Relaxed surfaces of AuSn5Se4 (I4/m)

Miller indices refer to the conventional cell with roughly a = 9.4 Å, c = 5.8 Å. A slab's termination, or an adsorbate's site, needn't be the most stable one. Unless it was free, the lattice is the bulk crystal's, which may come from another functional.

A (001) slab (3 Au, 12 Se and 15 Sn atoms), relaxed in r2SCAN+rVV10:
30
Lattice="9.2953 0 0 0 9.2953 0 0 0 20.1305" pbc="T T F"
Se 3.835 1.759 7.099
Se 7.536 3.835 7.099
Se 1.759 5.46 7.099
Se 5.46 7.536 7.099
Sn 6.528 0.824 7.234
Sn 0.824 2.768 7.234
Sn 8.471 6.528 7.234
Sn 2.768 8.471 7.234
Au 0 0 7.33
Sn 4.648 4.648 7.322
Sn 0 0 10.065
Se 6.498 0.886 10.065
Sn 3.774 2.043 10.065
Se 0.886 2.798 10.065
Sn 7.252 3.774 10.065
Au 4.648 4.648 10.065
Sn 2.043 5.521 10.065
Se 8.41 6.498 10.065
Sn 5.521 7.252 10.065
Se 2.798 8.41 10.065
Au 0 0 12.801
Sn 4.648 4.648 12.809
Sn 6.528 0.824 12.896
Sn 0.824 2.768 12.896
Sn 8.471 6.528 12.896
Sn 2.768 8.471 12.896
Se 3.835 1.759 13.031
Se 7.536 3.835 13.031
Se 1.759 5.46 13.031
Se 5.46 7.536 13.031

A (001) slab with CO added as an adsorbate (3 Au, 1 C, 1 O, 12 Se and 15 Sn atoms), relaxed in r2SCAN+rVV10 with the first 20 atoms held:
32
Lattice="9.2953 0 0 0 9.2953 0 0 0 20.1305" pbc="T T F"
Se 3.835 1.759 5.849
Se 7.536 3.835 5.849
Se 1.759 5.46 5.849
Se 5.46 7.536 5.849
Sn 6.528 0.824 5.984
Sn 0.824 2.768 5.984
Sn 8.471 6.528 5.984
Sn 2.768 8.471 5.984
Au 0 0 6.08
Sn 4.648 4.648 6.072
Sn 0 0 8.815
Se 6.498 0.886 8.815
Sn 3.774 2.043 8.815
Se 0.886 2.798 8.815
Sn 7.252 3.774 8.815
Au 4.648 4.648 8.815
Sn 2.043 5.521 8.815
Se 8.41 6.498 8.815
Sn 5.521 7.252 8.815
Se 2.798 8.41 8.815
Au 0.009 0.01 11.558
Sn 6.55 0.865 11.648
Sn 0.827 2.77 11.648
Sn 4.616 4.671 11.559
Sn 2.75 8.467 11.649
Sn 8.432 6.575 11.659
Se 3.843 1.756 11.765
Se 7.524 3.802 11.764
Se 1.774 5.464 11.774
Se 5.499 7.508 11.765
C 7.388 6.039 14.56
O 6.546 5.619 15.181
